Relaxed structures from a DFT study of these cases, among others:
- gaseous InFCl2
- the reaction In* + 3 F* + 2 HCl(g) → In vacancy + InFCl2(g) + 2 HF(g) at a top In atom (originally bonded to 3 O and 3 F) on fluorinated bixbyite In2O3(111), with 3.4 F per nm²
- the reaction In* + 3 F* → In vacancy + InF3(g) at a top In atom (originally bonded to 3 O and 3 F) on fluorinated bixbyite In2O3(111), with 3.4 F per nm²
- the reaction InCl2* + F* → In vacancy + InFCl2(g) at a top In atom (originally bonded to 3 O and 3 F) on fluorinated bixbyite In2O3(111), with 3.4 F per nm²
- the reaction InCl* + F* + HCl(g) → InCl2* + HF(g) at a top In atom (originally bonded to 3 O and 3 F) on fluorinated bixbyite In2O3(111), with 3.4 F per nm²
- the reaction InCl* + F* + SiCl4(g) → InCl2* + SiFCl3(g) at a top In atom (originally bonded to 3 O and 3 F) on fluorinated bixbyite In2O3(111), with 3.4 F per nm²
- a top In atom (originally bonded to 3 O and 3 F) carrying 2 Cl (the surface has 2 F fewer) on fluorinated bixbyite In2O3(111), with 3.4 F per nm²
- the reaction In* + 3 F* + 2 SiCl4(g) → In vacancy + InFCl2(g) + 2 SiFCl3(g) at a top In atom (originally bonded to 3 O and 3 F) on fluorinated bixbyite In2O3(111), with 3.4 F per nm²

They can include metastable forms and reference structures, such as a clean host or a free molecule. Learned potentials proposed many of the starting structures, and made any amorphous part.

A slab (2 Cl, 10 F, 48 In and 66 O atoms), relaxed in r2SCAN+rVV10 with the first 43 atoms held:
126
Lattice="14.3236 0 0 -7.1618 12.4046 0 0 0 27.5" pbc="T T F"
F 4.151 0.143 6.001
F 12.12 3.526 6
F 5.206 8.733 6
F -0.077 6.39 6.285
F 1.662 9.144 6.285
F -1.592 9.274 6.285
O 3.451 6.006 6.653
O -3.689 6.41 6.653
O 0.23 12.391 6.653
O 8.844 3.03 6.839
O 5.36 3.228 6.839
O 7.274 6.145 6.839
O 10.521 0.148 6.889
O 2.026 3.216 6.889
O 8.93 9.039 6.889
In -1.907 5.341 7.19
In 3.485 8.084 7.189
In -1.586 11.382 7.19
In 3.672 1.929 7.34
In 7.034 1.99 7.258
In 10.812 2.217 7.339
In 9.079 5.097 7.258
In 5.366 5.315 7.258
In 6.993 8.256 7.339
In -0.003 8.269 7.433
In 1.715 5.209 7.535
In -3.512 8.311 7.535
In 1.789 11.287 7.535
In 0.351 2.24 7.654
In -5.401 10.977 7.653
In 5.042 11.591 7.654
O 1.878 0.639 7.798
O 12.827 1.309 7.797
O 6.772 10.455 7.797
O -0.246 4.362 8.107
O 3.502 10.012 8.106
O -3.265 10.432 8.107
O 5.278 0.785 8.201
O 11.001 4.179 8.202
O 5.2 7.438 8.201
O -1.668 7.31 8.318
O 1.661 7.307 8.317
O -0.001 10.191 8.318
O 7.312 2.245 9.326
O 5.45 4.947 9.326
O 8.72 5.209 9.326
O 10.56 1.841 9.542
O 3.475 2.339 9.537
O 7.446 8.221 9.536
O 1.935 4.872 9.707
O -3.912 8.289 9.703
O 1.968 11.647 9.704
O 0.288 2.016 9.838
O -5.564 11.141 9.838
O 5.264 11.65 9.839
In 2.054 0.871 10.165
In 5.414 1.287 10.209
In 12.54 1.342 10.179
In 10.496 4.048 10.207
In 5.567 7.064 10.205
In 6.881 10.185 10.159
In 0.002 4.132 10.318
In -3.581 10.333 10.309
In 3.574 10.341 10.315
In 7.16 4.134 10.361
In 8.755 1.205 10.46
In 3.825 4.217 10.457
In 1.782 6.921 10.47
In 8.901 6.982 10.458
In -2.061 7.397 10.468
In 0.272 10.49 10.469
O -0.299 6.241 10.783
O 1.897 9.027 10.782
O -1.605 9.534 10.78
O -1.93 3.384 10.945
O 5.184 9.038 10.932
O -3.271 12.378 10.937
O 6.868 0.045 11.123
O 10.846 5.929 11.121
O 3.763 6.427 11.12
O 5.6 3.045 11.372
O 8.883 3.328 11.374
O 7 6.033 11.374
O 1.652 0.984 12.323
O 7.155 10.482 12.314
O 12.672 0.946 12.354
O 9.107 0.843 12.458
O 0.257 3.92 12.52
O 3.342 4.092 12.458
O 9.038 7.48 12.455
O -3.883 10.208 12.499
O 3.632 10.67 12.511
O 1.486 6.976 12.808
O -1.868 7.628 12.815
O 0.373 10.209 12.814
In -0.348 6.033 12.967
In 2.106 9.09 12.965
In -1.766 9.688 12.966
In -1.739 3.083 13.108
In 5.359 9.353 13.097
In -3.658 12.351 13.106
In -7.132 12.387 13.194
In 7.314 0.012 13.321
In 3.514 6.057 13.318
In 10.65 6.353 13.318
In 8.753 9.289 13.44
In 10.792 0.192 13.468
In 1.939 2.963 13.469
In 8.941 2.969 13.456
In 5.257 3.174 13.454
In 7.29 6.274 13.455
O 3.778 8.122 13.749
O -2.022 5.072 13.753
O -1.781 11.617 13.753
O 7.053 2.118 13.875
O 8.969 5.058 13.873
O 5.475 5.239 13.868
O 3.703 1.848 13.988
O 10.857 2.275 13.994
O 6.935 8.283 13.996
F -5.486 11.385 14.321
F 2.234 4.816 14.646
F -4.127 8.141 14.636
F 1.886 11.928 14.646
Cl 5.449 11.387 14.945
Cl 0.079 1.968 14.966

A molecule (2 Cl, 1 F and 1 In atoms), relaxed in r2SCAN+rVV10:
4
pbc="F F F"
In 0.001 -0.018 -0.04
F 0.041 -0.795 -1.806
Cl -1.484 -0.899 1.465
Cl 1.442 1.711 0.382

A molecule (4 Cl, 2 F and 2 In atoms), relaxed in r2SCAN+rVV10:
8
pbc="F F F"
In 0.16 0.233 -1.63
F -0.287 1.257 0.151
Cl 2.281 0.794 -2.277
Cl -1.777 -0.067 -2.807
In -0.162 -0.233 1.63
F 0.285 -1.258 -0.152
Cl 1.779 0.068 2.8
Cl -2.28 -0.794 2.283
